Relaxed point defects in TaSr2Cu3O6 (P63/mcm)

Each is one defect in a periodic cell, named by the atoms that it adds and removes. Nearby atoms may have rearranged, and its site needn't be the most stable one. Unless it was free, the lattice is the bulk crystal's, which may come from another functional.

O in place of one Ta atom (Cu18O37Sr12Ta5, charge -4, atomic moments summing to 1 μB), loosely relaxed in r2SCAN:
72
Lattice="9.3113 5.3759 0 0 10.7518 0 0 0 11.5034" pbc="T T T"
Ta 6.103 10.799 0.005
Sr 6.158 3.624 0.118
Sr 3.054 8.99 0.189
Sr 9.227 9.081 0.27
O 4.739 5.531 1.049
O 7.797 10.946 1.022
O 5.196 12.245 1
O 2.311 3.932 1.113
O 2.115 6.819 1.064
O 5.369 9.352 1.051
O 8.114 14.071 1.333
O 2.514 10.873 1.446
O 7.583 7.847 1.636
Cu 6.291 8.751 2.734
Cu 4.755 5.514 2.849
Cu 7.872 10.998 2.833
Cu 5.16 12.14 2.82
Cu 2.409 3.86 2.92
Cu 2.108 6.683 2.86
Cu 8.443 14.272 3.016
Cu 8.16 7.112 3.129
Cu 2.053 10.945 3.094
O 5.553 9.172 4.492
O 5.234 12.099 4.646
O 4.84 5.452 4.668
O 2.178 6.685 4.678
O 8 10.774 4.657
O 2.401 3.761 4.752
O 8.518 6.709 4.834
O 8.68 14.553 4.788
O 1.769 10.875 4.861
Sr 3.167 8.894 5.338
Sr 6.268 14.26 5.388
Ta 6.232 10.659 5.598
Sr 0.072 3.489 5.657
Ta 3.164 5.322 5.767
Sr 6.265 7.114 5.934
Ta 0.09 10.66 5.938
Sr 0.029 7.094 5.958
Sr 3.17 12.469 6.103
O 7.564 5.152 6.735
O 1.115 9.152 6.747
O 4.568 10.481 6.718
O 6.965 12.213 6.694
O 4.161 3.926 6.798
O 1.471 5.219 6.837
O 3.908 6.894 6.755
O 7.171 9.279 6.751
O 0.832 1.446 6.955
Cu 7.398 5.213 8.536
Cu 6.885 12.208 8.519
Cu 4.083 4.042 8.622
Cu 3.803 6.873 8.585
Cu 1.126 9.188 8.559
Cu 7.124 9.406 8.581
Cu 4.555 10.54 8.552
Cu 0.37 0.874 8.724
Cu 1.466 5.3 8.66
O 0.712 2.011 10.172
O 6.988 5.283 10.211
O 1.22 9 10.269
O 4.441 10.702 10.347
O 6.885 12.287 10.32
O 3.876 3.949 10.418
O 3.858 6.882 10.403
O 7.088 9.393 10.385
O 1.33 5.364 10.46
Sr 6.239 7.2 11.254
Sr 9.206 12.722 11.288
Sr 2.907 1.756 11.354
O 0.473 1.399 11.495
Ta 3.049 5.414 11.474

O in place of one Ta atom (Cu18O37Sr12Ta5, charge -6, atomic moments summing to 0.8 μB), loosely relaxed in r2SCAN:
72
Lattice="9.3113 5.3759 0 0 10.7518 0 0 0 11.5034" pbc="T T T"
Sr 0.08 3.523 0.044
Sr 3.133 12.431 0.025
Sr 3.195 8.874 0.068
Sr 6.273 14.241 0.15
O 5.506 9.152 1.015
O 7.963 10.709 1.015
O 2.353 3.865 1.127
O 4.858 5.355 1.119
O 2.301 6.745 1.116
O 5.417 12.06 1.055
O 8.202 7.386 1.306
O 2.467 10.651 1.347
O 8.163 13.791 1.451
Cu 5.469 9.298 2.822
Cu 7.914 10.925 2.828
Cu 2.334 3.942 2.922
Cu 4.766 5.4 2.915
Cu 2.226 6.768 2.915
Cu 5.373 12.126 2.865
Cu 8.284 7.21 3.01
Cu 2.098 10.799 3.02
Cu 8.316 14.215 3.108
O 5.352 9.361 4.647
O 2.288 3.956 4.746
O 4.769 5.455 4.734
O 2.177 6.877 4.738
O 7.916 10.908 4.674
O 5.313 12.304 4.692
O 8.432 6.927 4.774
O 1.679 10.894 4.769
O 8.483 14.712 4.827
Sr 3.07 9.04 5.638
Sr 9.302 9.05 5.64
Sr 6.205 3.669 5.695
Sr 6.182 7.266 5.676
Ta 6.216 10.806 5.73
Sr 3.101 1.865 5.829
Ta 9.288 5.476 5.833
Ta 3.096 5.467 5.859
Sr 9.305 12.631 5.911
O 0.819 1.632 6.77
O 1.366 5.385 6.848
O 7.587 5.453 6.796
O 3.88 6.964 6.812
O 0.905 9.388 6.793
O 7.081 9.395 6.754
O 4.491 10.763 6.77
O 6.999 12.333 6.794
O 3.997 3.987 6.854
Cu 6.807 6.103 8.384
Cu 1.051 1.905 8.534
Cu 1.149 9.013 8.534
Cu 4.56 7.127 8.633
Cu 6.67 8.642 8.55
Cu 4.568 10.607 8.588
Cu 6.992 12.227 8.604
Cu 3.961 3.935 8.681
Cu 1.465 5.282 8.667
O 6.377 5.071 9.866
O 1.256 2.028 10.236
O 1.37 8.643 10.199
O 7.137 9.261 10.312
O 3.995 6.756 10.427
O 4.585 10.646 10.389
O 7.071 12.171 10.39
O 3.971 3.82 10.491
O 7.736 5.095 10.541
O 1.477 5.329 10.469
Sr 6.399 6.993 11.42
Sr 0.049 7.199 11.404
Ta 3.187 5.342 11.461
Ta 6.307 10.625 11.457

Sr in place of one O atom (Cu18O35Sr13Ta6, charge +2), loosely relaxed in r2SCAN:
72
Lattice="9.3113 5.3759 0 0 10.7518 0 0 0 11.5034" pbc="T T T"
Ta 6.139 10.786 0.041
Sr 3.041 1.853 0.181
Sr 6.036 7.222 0.232
Sr 9.235 12.604 0.241
O 2.023 3.989 1.035
O 4.707 5.25 1.016
O 8.367 6.96 0.994
O 8.157 14.785 0.965
O 2.331 6.993 1.092
O 5.099 9.388 1.143
O 7.857 10.655 1.085
O 5.385 12.342 1.051
Cu 1.168 10.922 2.188
Cu 2.036 3.928 2.85
Cu 4.73 5.223 2.825
Cu 8.583 6.95 2.81
Cu 8.396 14.813 2.769
Cu 2.272 6.355 2.866
Cu 5.782 9.584 2.895
Cu 7.974 10.607 2.896
Cu 5.48 12.271 2.855
Sr 3.08 9.009 3.164
O 4.838 5.258 4.631
O 8.708 6.89 4.618
O 2.432 6.977 4.647
O 8.487 14.672 4.579
O 2.162 3.946 4.66
O 5.175 9.338 4.678
O 1.848 10.457 4.716
O 7.953 10.601 4.708
O 5.492 12.243 4.661
Sr 6.264 7.155 5.489
Sr 3.134 12.505 5.507
Sr 0.048 7.153 5.569
Ta 0.126 10.701 5.647
Ta 3.153 5.354 5.707
Ta 6.233 10.744 5.76
Sr 6.272 14.33 5.887
Sr 0.04 3.541 6.037
Sr 3.125 8.948 6.51
O 7.679 5.469 6.685
O 1.011 1.344 6.812
O 3.901 3.845 6.758
O 1.471 5.495 6.788
O 4.138 6.729 6.79
O 6.95 9.195 6.809
O 4.56 10.91 6.85
O 7.166 12.145 6.813
O 0.704 9.19 6.873
Cu 7.627 5.556 8.489
Cu 0.953 1.278 8.639
Cu 3.763 3.88 8.576
Cu 1.435 5.583 8.604
Cu 4.081 6.637 8.602
Cu 6.822 9.243 8.63
Cu 7.127 12.104 8.634
Cu 0.584 9.308 8.684
Cu 4.583 10.996 8.665
O 7.431 5.568 10.315
O 3.704 3.888 10.396
O 1.309 5.58 10.428
O 3.97 6.783 10.407
O 0.897 1.393 10.478
O 0.692 9.307 10.521
O 6.816 9.251 10.458
O 4.436 10.921 10.473
O 7.085 12.155 10.451
Sr 3.068 8.958 10.976
Sr 6.062 3.589 11.175
Sr 9.214 9.008 11.199
Ta 9.033 5.445 11.375
Ta 2.993 5.4 11.493

Sr in place of one O atom (Cu18O35Sr13Ta6, charge +4), loosely relaxed in r2SCAN:
72
Lattice="9.3113 5.3759 0 0 10.7518 0 0 0 11.5034" pbc="T T T"
Ta 6.1 10.76 0.02
Sr 3.049 1.86 0.183
Sr 9.233 12.55 0.153
Sr 6.007 7.215 0.316
O 8.429 6.823 0.921
O 8.338 14.81 0.937
O 4.702 5.215 1.039
O 2.338 7.001 1.042
O 2.025 3.968 1.079
O 4.969 9.388 1.113
O 7.82 10.622 1.051
O 5.349 12.281 1.095
Cu 8.546 6.896 2.728
Cu 8.429 14.78 2.748
Cu 4.725 5.165 2.833
Cu 2.337 6.372 2.82
Cu 2.114 3.83 2.887
Cu 5.689 9.597 2.856
Cu 7.916 10.577 2.858
Cu 5.358 12.251 2.906
Sr 2.964 9.121 3.095
Cu 1.477 1.508 3.471
O 8.716 6.919 4.539
O 4.844 5.228 4.622
O 2.456 6.972 4.599
O 5.116 9.34 4.641
O 1.849 10.704 4.588
O 8.54 14.688 4.551
O 2.204 3.845 4.69
O 7.937 10.574 4.669
O 5.42 12.232 4.709
Sr 6.236 7.18 5.402
Sr 0.05 7.118 5.532
Ta 3.174 5.357 5.7
Ta 0.085 10.723 5.672
Ta 6.237 10.72 5.728
Sr 6.281 14.307 5.829
Sr 3.201 12.54 5.886
Sr 0.021 3.565 6.047
Sr 3.202 8.907 6.435
O 7.668 5.49 6.625
O 3.967 3.923 6.814
O 1.486 5.491 6.763
O 4.152 6.722 6.765
O 0.775 9.219 6.77
O 6.929 9.162 6.785
O 7.174 12.123 6.778
O 0.937 1.351 6.851
O 4.601 10.825 6.881
Cu 7.574 5.549 8.432
Cu 3.81 3.897 8.62
Cu 1.467 5.541 8.589
Cu 4.141 6.568 8.578
Cu 6.764 9.18 8.613
Cu 0.62 9.334 8.59
Cu 7.099 12.083 8.6
Cu 0.912 1.247 8.679
Cu 4.593 10.956 8.675
O 7.276 5.503 10.235
O 3.714 3.823 10.435
O 1.336 5.522 10.42
O 4.039 6.669 10.39
O 0.727 9.296 10.437
O 7.029 12.128 10.428
O 0.924 1.339 10.522
O 6.756 9.199 10.456
O 4.385 10.927 10.472
Sr 3.148 8.847 10.744
Ta 8.908 5.4 11.144
Sr 9.194 8.987 11.198
Sr 6.038 3.525 11.277
Ta 3.004 5.367 11.494

Sr in place of one O atom (Cu18O35Sr13Ta6, charge -2), loosely relaxed in r2SCAN:
72
Lattice="9.3113 5.3759 0 0 10.7518 0 0 0 11.5034" pbc="T T T"
Ta 6.267 10.823 0.021
Ta 3.128 5.482 0.078
Ta 9.291 5.45 0.099
Sr 6.223 3.636 0.151
O 2.221 4.095 1.04
O 8.382 6.921 1.033
O 5.434 9.288 1.027
O 8.002 10.838 1.039
O 5.445 12.176 1.044
O 4.754 5.566 1.076
O 2.215 7.017 1.12
O 8.701 14.693 1.217
Cu 2.053 11.639 2.249
Cu 2.638 3.204 2.796
Cu 8.63 6.721 2.843
Cu 5.324 9.309 2.84
Cu 4.693 12.82 2.779
Cu 5.109 4.529 2.852
Cu 2.474 6.468 2.896
Cu 7.941 10.806 2.862
Cu 7.372 14.767 2.926
Sr 1.048 8.905 2.999
O 5.388 12.089 4.546
O 2.099 4.002 4.605
O 4.635 5.456 4.582
O 8.558 6.784 4.672
O 2.139 6.956 4.68
O 5.259 9.219 4.658
O 1.686 10.523 4.708
O 7.935 10.719 4.683
O 8.582 14.544 4.653
Sr 3.073 12.512 5.493
Sr 6.124 3.539 5.622
Ta 3.044 5.334 5.632
Sr 6.185 7.094 5.632
Ta 6.155 10.742 5.624
Ta 0.034 10.668 5.738
Sr 9.294 8.914 5.829
Sr 9.245 12.484 5.997
Sr 3.123 8.923 6.054
O 3.88 3.868 6.742
O 0.891 1.389 6.838
O 7.569 5.299 6.764
O 1.361 5.358 6.831
O 3.965 6.784 6.799
O 6.998 9.205 6.761
O 4.487 10.808 6.774
O 6.959 12.203 6.779
O 0.811 9.224 6.939
Cu 3.935 4.019 8.576
Cu 7.67 5.296 8.588
Cu 1.434 5.443 8.626
Cu 3.888 6.84 8.601
Cu 7.045 9.295 8.577
Cu 4.574 10.796 8.583
Cu 6.984 12.199 8.589
Cu 0.919 1.354 8.672
Cu 0.891 9.409 8.733
O 4.028 4.075 10.409
O 7.679 5.323 10.441
O 1.399 5.467 10.421
O 3.91 6.992 10.406
O 7.135 9.314 10.395
O 4.573 10.805 10.394
O 7.074 12.302 10.401
O 0.956 1.464 10.52
O 0.971 9.423 10.553
Sr 0.025 7.231 11.294
Sr 3.245 1.962 11.362
Sr 6.198 7.207 11.367
Sr 3.219 9.05 11.422
Sr 0.056 3.646 11.501

Sr in place of one O atom (Cu18O35Sr13Ta6, charge -4), loosely relaxed in r2SCAN:
72
Lattice="9.3113 5.3759 0 0 10.7518 0 0 0 11.5034" pbc="T T T"
Sr 0.098 3.619 0.097
Ta 3.159 5.403 0.094
Sr 6.213 7.229 0.111
Ta 6.31 10.767 0.063
Sr 6.275 14.351 0.195
O 8.697 14.737 0.777
O 8.51 6.801 0.994
O 2.236 6.903 1
O 8.092 10.895 1.013
O 5.449 12.166 1.013
O 2.326 3.96 1.067
O 4.779 5.495 1.143
O 5.557 9.353 1.145
Cu 3.177 11.395 2.616
Cu 2.776 2.997 2.793
Cu 8.405 6.833 2.829
Cu 2.597 7.436 2.827
Cu 7.942 10.949 2.823
Cu 5.127 4.597 2.887
Cu 4.26 9.294 2.852
Sr 0.678 9.795 2.855
Cu 5.149 12.932 2.877
Cu 7.166 14.236 3.319
O 2.178 3.901 4.532
O 4.685 5.374 4.642
O 2.132 6.837 4.606
O 5.339 9.244 4.58
O 7.859 10.743 4.621
O 8.411 6.74 4.652
O 5.298 12.129 4.72
O 8.498 14.604 4.742
O 1.539 10.675 4.906
Sr 3.008 1.745 5.632
Ta 2.991 5.329 5.565
Sr 6.118 7.11 5.633
Sr 9.252 8.918 5.59
Ta 6.115 10.673 5.637
Sr 3.056 8.901 5.754
Sr 9.227 12.468 5.811
Sr 6.043 3.516 5.927
Ta 9.257 16.065 6.058
O 0.791 1.61 6.808
O 3.783 3.855 6.785
O 1.303 5.299 6.755
O 7.372 5.363 6.794
O 3.865 6.79 6.766
O 7.024 9.2 6.762
O 4.44 10.672 6.788
O 7.003 12.143 6.81
O 0.842 9.086 6.868
Cu 3.884 3.97 8.601
Cu 1.434 5.308 8.572
Cu 8.024 5.367 8.599
Cu 3.912 6.799 8.58
Cu 7.113 9.278 8.587
Cu 4.592 10.686 8.589
Cu 7.048 12.15 8.613
Cu 0.743 1.38 8.665
Cu 0.815 9.588 8.67
O 4.068 3.974 10.42
O 1.469 5.343 10.387
O 7.264 5.446 10.432
O 4.037 6.864 10.398
O 7.187 9.275 10.417
O 4.637 10.736 10.4
O 7.133 12.289 10.409
O 1.024 1.558 10.547
O 1.24 9.479 10.523
Ta 9.142 5.419 10.991
Sr 0.124 7.229 11.207
Sr 3.297 12.637 11.352
Sr 3.346 8.925 11.455

Sr in place of one O atom (Cu18O35Sr13Ta6, charge +3, atomic moments summing to 0.5 μB), loosely relaxed in r2SCAN:
72
Lattice="9.3113 5.3759 0 0 10.7518 0 0 0 11.5034" pbc="T T T"
Ta 3.021 5.394 -0.001
Ta 6.15 10.789 0.036
Sr 3.055 1.849 0.219
Sr 9.268 12.612 0.243
Sr 6.049 7.236 0.295
O 2.027 3.986 1.037
O 4.728 5.238 1.039
O 8.439 6.95 0.959
O 8.267 14.85 0.993
O 2.391 7.025 1.092
O 5.055 9.404 1.134
O 7.877 10.642 1.072
O 5.4 12.336 1.068
Cu 2.006 3.884 2.849
Cu 4.727 5.191 2.842
Cu 2.241 6.273 2.846
Cu 8.589 7.025 2.773
Cu 1.217 11.03 2.808
Cu 8.402 14.833 2.804
Cu 5.788 9.661 2.879
Cu 8.003 10.57 2.882
Cu 5.484 12.293 2.871
Sr 3.149 8.871 3.052
O 4.817 5.23 4.641
O 8.667 6.906 4.586
O 2.414 6.958 4.62
O 5.148 9.344 4.649
O 1.793 10.472 4.586
O 8.436 14.673 4.609
O 2.132 3.933 4.658
O 7.935 10.586 4.693
O 5.484 12.253 4.673
Sr 6.209 7.169 5.456
Sr 3.128 12.51 5.504
Sr 0.024 7.146 5.561
Ta 3.125 5.345 5.707
Ta 0.048 10.721 5.666
Ta 6.219 10.738 5.756
Sr 6.227 14.313 5.923
Sr 0.019 3.554 6.044
Sr 3.13 8.94 6.427
O 7.646 5.499 6.672
O 0.995 1.333 6.79
O 3.857 3.837 6.772
O 1.448 5.502 6.789
O 4.108 6.73 6.778
O 0.708 9.226 6.844
O 6.918 9.186 6.808
O 4.537 10.902 6.839
O 7.156 12.124 6.821
Cu 7.621 5.578 8.478
Cu 0.976 1.264 8.623
Cu 3.731 3.857 8.59
Cu 1.451 5.6 8.607
Cu 4.096 6.61 8.588
Cu 6.791 9.236 8.634
Cu 7.131 12.092 8.643
Cu 0.606 9.339 8.668
Cu 4.579 11.003 8.651
O 7.395 5.562 10.297
O 3.716 3.863 10.418
O 1.348 5.609 10.434
O 4.043 6.728 10.403
O 0.941 1.385 10.474
O 6.803 9.236 10.466
O 0.741 9.33 10.515
O 4.453 10.949 10.462
O 7.106 12.16 10.463
Sr 3.145 8.916 10.821
Sr 6.066 3.572 11.215
Sr 9.235 9.03 11.15
Ta 8.997 5.463 11.283

Sr in place of one O atom (Cu18O35Sr13Ta6, charge -1, atomic moments summing to 0.6 μB), loosely relaxed in r2SCAN:
72
Lattice="9.3113 5.3759 0 0 10.7518 0 0 0 11.5034" pbc="T T T"
Ta 3.181 5.468 0.043
Ta 9.251 5.47 0.035
Ta 6.269 10.852 0.046
Sr 0.078 3.674 0.086
Sr 6.246 3.646 0.152
O 2.364 4.004 1.018
O 8.367 6.928 1.027
O 5.35 12.195 1.027
O 4.811 5.601 1.057
O 2.224 6.979 1.071
O 5.473 9.303 1.052
O 8.007 10.918 1.053
O 8.673 14.719 1.15
Cu 1.871 11.708 2.176
Cu 2.716 3.256 2.782
Cu 5.084 4.718 2.839
Cu 8.605 6.784 2.836
Cu 2.396 6.577 2.86
Cu 5.352 9.299 2.862
Cu 7.916 10.894 2.873
Cu 5.22 13.054 2.857
Sr 0.955 8.995 2.972
Cu 7.227 14.475 3.084
O 2.19 3.897 4.571
O 4.685 5.426 4.631
O 5.321 12.073 4.602
O 8.527 14.54 4.641
O 8.514 6.745 4.656
O 2.135 6.879 4.66
O 5.258 9.191 4.675
O 1.653 10.503 4.731
O 7.9 10.731 4.681
Sr 3.047 12.446 5.531
Ta 3.051 5.294 5.628
Sr 6.173 7.094 5.689
Sr 9.282 8.902 5.741
Ta 6.134 10.717 5.653
Ta 0 10.656 5.762
Sr 6.095 14.264 5.773
Sr 3.093 8.876 6.021
Sr 9.229 12.454 5.979
O 0.839 1.389 6.828
O 3.846 3.819 6.754
O 1.356 5.299 6.793
O 7.546 5.285 6.774
O 3.932 6.74 6.796
O 7.014 9.203 6.77
O 4.457 10.745 6.785
O 6.947 12.166 6.815
O 0.772 9.2 6.944
Cu 3.946 4.004 8.573
Cu 7.665 5.312 8.586
Cu 1.464 5.363 8.601
Cu 3.88 6.822 8.592
Cu 7.08 9.343 8.587
Cu 4.58 10.728 8.589
Cu 6.973 12.207 8.622
Cu 0.857 1.389 8.662
Cu 0.888 9.424 8.737
O 4.096 4.086 10.389
O 1.45 5.42 10.413
O 7.647 5.354 10.425
O 3.929 6.994 10.395
O 7.177 9.382 10.412
O 4.594 10.767 10.397
O 7.065 12.343 10.427
O 0.914 1.518 10.503
O 1.024 9.466 10.556
Sr 3.252 1.945 11.234
Sr 0.051 7.237 11.228
Sr 6.216 7.263 11.317
Sr 3.25 9.04 11.462

Sr in place of one O atom (Cu18O35Sr13Ta6, charge -3, atomic moments summing to 0.6 μB), loosely relaxed in r2SCAN:
72
Lattice="9.3113 5.3759 0 0 10.7518 0 0 0 11.5034" pbc="T T T"
Sr 0.106 3.621 0.094
Ta 3.173 5.405 0.106
Sr 6.218 7.229 0.078
Ta 6.308 10.755 0.081
Sr 6.271 14.332 0.198
O 8.698 14.68 0.807
O 8.505 6.801 0.961
O 2.243 6.931 1.009
O 8.094 10.879 1.028
O 5.463 12.157 1.028
O 2.319 3.984 1.079
O 4.798 5.498 1.142
O 5.554 9.324 1.132
Cu 3.11 11.402 2.615
Sr 0.8 9.54 2.749
Cu 2.773 3.031 2.813
Cu 8.444 6.812 2.775
Cu 2.625 7.244 2.847
Cu 7.952 10.965 2.841
Cu 5.111 4.598 2.896
Cu 4.23 9.3 2.869
Cu 5.091 12.92 2.877
Cu 7.154 14.194 3.231
O 2.16 3.931 4.574
O 8.401 6.777 4.59
O 2.138 6.88 4.648
O 5.326 9.25 4.612
O 7.876 10.76 4.647
O 8.518 14.604 4.633
O 4.689 5.389 4.659
O 5.31 12.146 4.736
O 1.568 10.689 4.763
Sr 3.024 1.763 5.633
Ta 3.001 5.343 5.59
Ta 6.12 10.689 5.644
Sr 6.105 7.136 5.671
Sr 9.253 8.944 5.657
Ta 9.243 5.348 5.758
Sr 3.055 8.932 5.794
Sr 6.047 3.528 5.895
Sr 9.224 12.495 5.865
O 0.717 1.49 6.835
O 3.796 3.872 6.803
O 1.305 5.329 6.776
O 7.487 5.359 6.785
O 3.873 6.818 6.791
O 7.027 9.211 6.782
O 4.438 10.701 6.801
O 7.001 12.17 6.824
O 0.738 9.243 6.874
Cu 3.915 3.978 8.621
Cu 1.45 5.331 8.587
Cu 7.63 5.39 8.6
Cu 3.93 6.812 8.602
Cu 7.123 9.275 8.604
Cu 4.601 10.709 8.601
Cu 7.046 12.179 8.627
Cu 0.751 1.425 8.663
Cu 0.834 9.492 8.665
O 4.075 3.976 10.441
O 1.485 5.341 10.398
O 7.398 5.418 10.421
O 4.04 6.878 10.416
O 7.205 9.271 10.427
O 4.64 10.745 10.409
O 7.13 12.285 10.422
O 1.031 1.54 10.485
O 1.204 9.454 10.455
Ta 9.231 5.41 11.144
Sr 0.111 7.188 11.198
Sr 3.295 12.627 11.404
Sr 3.336 8.957 11.467

Sr in place of one O atom (Cu18O35Sr13Ta6, charge -5, atomic moments summing to 0.5 μB), loosely relaxed in r2SCAN:
72
Lattice="9.3113 5.3759 0 0 10.7518 0 0 0 11.5034" pbc="T T T"
Sr 3.307 8.956 0.023
Sr 0.097 3.616 0.12
Ta 3.155 5.417 0.101
Sr 6.203 7.231 0.099
Ta 6.309 10.766 0.065
Sr 6.279 14.356 0.221
O 8.708 14.734 0.771
O 8.491 6.812 0.989
O 2.216 6.881 1.016
O 8.092 10.901 1.013
O 5.455 12.163 1.002
O 2.322 3.962 1.051
O 4.779 5.499 1.145
O 5.574 9.355 1.146
Cu 3.071 11.413 2.499
Cu 2.824 3.035 2.783
Cu 8.415 6.825 2.827
Cu 2.676 7.494 2.849
Cu 7.942 11.015 2.827
Cu 5.106 4.554 2.892
Cu 4.264 9.304 2.859
Sr 0.661 9.716 2.852
Cu 5.1 12.903 2.877
Cu 7.166 14.156 3.299
O 2.16 3.901 4.542
O 4.681 5.367 4.648
O 2.104 6.805 4.614
O 5.37 9.253 4.604
O 7.87 10.751 4.626
O 8.406 6.744 4.65
O 5.34 12.138 4.741
O 8.462 14.604 4.791
O 1.524 10.662 4.894
Ta 2.98 5.325 5.564
Sr 6.115 7.11 5.616
Sr 9.251 8.913 5.587
Sr 3.017 12.484 5.575
Sr 3.062 8.894 5.729
Ta 6.13 10.677 5.65
Sr 9.229 12.467 5.82
Sr 6.052 3.529 5.922
Ta 9.252 16.055 6.068
O 0.81 1.616 6.788
O 3.78 3.834 6.78
O 1.297 5.292 6.766
O 7.359 5.391 6.804
O 3.864 6.79 6.768
O 7.046 9.196 6.777
O 4.44 10.67 6.787
O 7.017 12.152 6.832
O 0.861 9.074 6.858
Cu 0.739 1.37 8.643
Cu 3.891 3.971 8.594
Cu 1.428 5.304 8.577
Cu 8.025 5.373 8.605
Cu 3.897 6.814 8.583
Cu 7.136 9.275 8.597
Cu 4.593 10.677 8.589
Cu 7.064 12.16 8.63
Cu 0.809 9.592 8.652
O 4.08 3.996 10.412
O 1.461 5.333 10.387
O 7.288 5.442 10.441
O 4.012 6.893 10.405
O 7.201 9.271 10.422
O 4.638 10.721 10.398
O 7.139 12.301 10.421
O 1.02 1.585 10.522
O 1.234 9.451 10.494
Ta 9.174 5.427 11.007
Sr 0.131 7.228 11.206
Sr 3.293 12.643 11.331

Sr in place of one Cu atom (Cu17O36Sr13Ta6, charge +1), loosely relaxed in r2SCAN:
72
Lattice="9.3113 5.3759 0 0 10.7518 0 0 0 11.5034" pbc="T T T"
Ta 0.031 0.022 0.012
Ta 3.108 5.402 0.026
Ta 6.186 10.784 0.026
Sr 3.094 1.825 0.136
Sr 9.293 12.552 0.142
Sr 6.215 7.19 0.195
O 1.756 10.624 0.948
O 2.148 3.98 1.066
O 4.811 5.295 1.071
O 8.569 6.911 1.071
O 2.366 7.009 1.075
O 5.16 9.363 1.06
O 7.886 10.665 1.066
O 5.423 12.31 1.068
O 8.407 14.71 1.083
Cu 2.147 3.999 2.876
Cu 4.775 5.248 2.877
Cu 2.449 6.541 2.876
Cu 8.553 6.932 2.875
Sr 2.231 9.408 2.865
Cu 5.338 9.425 2.876
Cu 7.846 10.642 2.877
Cu 5.478 12.276 2.876
Cu 8.32 14.72 2.877
O 2.151 3.975 4.686
O 4.814 5.289 4.683
O 8.569 6.907 4.678
O 2.367 7.002 4.677
O 5.168 9.357 4.692
O 7.889 10.658 4.687
O 5.426 12.304 4.686
O 8.409 14.704 4.672
O 1.758 10.613 4.792
Sr 3.095 1.817 5.612
Sr 6.218 7.187 5.56
Sr 9.295 12.541 5.611
Ta 3.109 5.396 5.727
Ta 0.037 10.772 5.734
Ta 6.19 10.778 5.729
Sr 6.216 3.609 5.968
Sr 9.293 8.984 5.971
Sr 3.113 8.976 6.321
O 0.917 1.457 6.817
O 3.86 3.904 6.812
O 1.426 5.51 6.809
O 7.628 5.491 6.808
O 4.074 6.773 6.819
O 0.704 9.213 6.829
O 6.927 9.257 6.809
O 4.516 10.918 6.827
O 7.121 12.177 6.814
Cu 0.902 1.41 8.626
Cu 3.821 3.916 8.628
Cu 7.643 5.514 8.625
Cu 1.465 5.552 8.63
Cu 4.102 6.68 8.627
Cu 0.592 9.241 8.625
Cu 6.878 9.28 8.63
Cu 4.592 10.98 8.627
Cu 7.13 12.141 8.63
O 0.911 1.463 10.436
O 3.859 3.911 10.444
O 7.622 5.495 10.443
O 4.073 6.777 10.436
O 0.699 9.217 10.42
O 4.515 10.923 10.428
O 7.118 12.182 10.445
O 1.423 5.515 10.451
O 6.921 9.261 10.452
Sr 3.107 8.978 10.927
Sr 6.215 3.615 11.29
Sr 9.288 8.989 11.285

Sr in place of one Ta atom (Cu18O36Sr13Ta5, charge -3), loosely relaxed in r2SCAN:
72
Lattice="9.3113 5.3759 0 0 10.7518 0 0 0 11.5034" pbc="T T T"
Sr 6.187 7.179 0
Sr 3.13 8.945 0.001
Sr 9.31 8.994 0.004
Sr 0.004 10.753 0.009
Ta 6.211 10.75 0.021
Sr 3.135 12.555 0.001
O 2.27 3.923 1.084
O 4.78 5.375 1.085
O 2.27 6.823 1.084
O 5.372 9.298 1.079
O 7.886 10.753 1.081
O 5.372 12.201 1.08
O 8.233 7.25 1.187
O 2.168 10.751 1.188
O 8.232 14.249 1.185
Cu 2.283 3.95 2.887
Cu 4.755 5.375 2.888
Cu 2.279 6.804 2.888
Cu 8.326 7.086 2.931
Cu 5.388 9.331 2.886
Cu 1.974 10.75 2.932
Cu 7.853 10.753 2.888
Cu 5.385 12.176 2.888
Cu 8.331 14.419 2.929
O 2.252 3.901 4.703
O 4.808 5.378 4.704
O 2.252 6.853 4.704
O 8.458 6.856 4.724
O 5.352 9.271 4.705
O 1.708 10.754 4.724
O 7.918 10.755 4.706
O 5.352 12.235 4.706
O 8.458 14.649 4.722
Sr 3.095 1.786 5.75
Sr 6.218 3.593 5.748
Sr 9.31 8.949 5.748
Ta 6.207 10.753 5.737
Ta 0 0.001 5.751
Ta 3.104 5.377 5.759
Sr 0.001 7.181 5.75
Sr 6.219 7.162 5.751
Sr 3.093 8.968 5.751
O 0.855 1.48 6.779
O 3.958 3.895 6.793
O 1.394 5.376 6.793
O 7.603 5.376 6.778
O 3.958 6.858 6.795
O 0.854 9.273 6.779
O 7.059 9.277 6.795
O 4.504 10.753 6.795
O 7.059 12.229 6.795
Cu 0.981 1.701 8.574
Cu 3.926 3.951 8.61
Cu 1.462 5.376 8.611
Cu 7.35 5.376 8.573
Cu 3.924 6.796 8.613
Cu 0.984 9.05 8.574
Cu 7.034 9.323 8.611
Cu 4.561 10.752 8.611
Cu 7.031 12.175 8.611
O 1.083 1.871 10.319
O 7.157 5.373 10.318
O 1.081 8.881 10.318
O 3.943 3.922 10.418
O 1.432 5.374 10.418
O 3.944 6.827 10.42
O 7.045 9.3 10.415
O 4.538 10.749 10.415
O 7.046 12.2 10.414
Sr 6.18 3.568 11.502
Ta 3.107 5.374 11.482
Sr 0.005 7.132 11.499
